Relaxed surfaces of Cu2MgGeSe4 (Pmn21)

Miller indices refer to the conventional cell with roughly a = 8.1 Å, b = 6.9 Å, c = 6.6 Å. A slab's termination, or an adsorbate's site, needn't be the most stable one. Unless it was free, the lattice is the bulk crystal's, which may come from another functional.

A (010) slab (8 Cu, 4 Ge, 4 Mg and 16 Se atoms), relaxed in r2SCAN:
32
Lattice="6.5698 0 0 0 8.0318 0 0 0 25.9135" pbc="T T F"
Se 4.115 1.904 7.096
Se 4.115 6.128 7.096
Cu 6.299 2.012 7.878
Cu 6.299 6.02 7.878
Se 0.917 0 8.087
Ge 3.343 0 8.291
Mg 3.45 4.016 8.428
Se 0.811 4.016 8.478
Mg 0.056 0 10.539
Se 4.027 0 10.6
Ge 0.053 4.016 10.762
Se 4.228 4.016 10.875
Cu 3.3 1.986 11.757
Cu 3.3 6.046 11.757
Se 0.898 2.087 11.89
Se 0.898 5.944 11.89
Se 4.182 1.929 14.024
Se 4.182 6.103 14.024
Cu 0.015 2.03 14.156
Cu 0.015 6.002 14.156
Se 0.943 0 15.038
Ge 3.338 0 15.152
Se 0.742 4.016 15.314
Mg 3.341 4.016 15.374
Se 4.095 0 17.436
Mg 0.165 0 17.485
Ge 0.058 4.016 17.623
Se 4.201 4.016 17.827
Cu 3.014 2.004 18.036
Cu 3.014 6.028 18.036
Se 0.83 2.112 18.817
Se 0.83 5.92 18.817

A (110) slab (8 Cu, 4 Ge, 4 Mg and 16 Se atoms), relaxed in r2SCAN:
32
Lattice="6.5698 0 0 0 10.5656 0 0 0 23.8186" pbc="T T F"
Se 0.703 2.462 7.112
Se 4.214 10.404 7.626
Mg 3.002 2.007 8.043
Cu 6.432 0.503 8.098
Se 0.802 6.085 8.344
Ge 0.07 3.928 8.888
Se 4.225 4.041 8.878
Cu 2.965 6.024 9.115
Se 0.978 9.614 9.561
Ge 3.382 9.743 9.747
Cu 0.176 7.399 10.211
Se 4.294 7.592 10.202
Cu 3.288 3.069 10.872
Se 0.888 3.156 11.029
Mg 0.078 0.696 11.329
Se 4.054 0.795 11.397
Se 0.769 6.718 12.421
Mg 3.363 6.816 12.49
Se 4.173 4.357 12.79
Cu 0.003 4.444 12.946
Cu 3.461 0.114 13.608
Se 1.009 10.487 13.616
Ge 0.097 8.336 14.072
Se 4.263 8.465 14.258
Cu 6.25 1.488 14.703
Se 0.94 3.472 14.941
Ge 3.355 3.585 14.931
Se 4.086 1.428 15.475
Cu 3.148 7.01 15.721
Mg 6.287 5.506 15.775
Se 0.929 7.674 16.193
Se 3.987 5.051 16.706
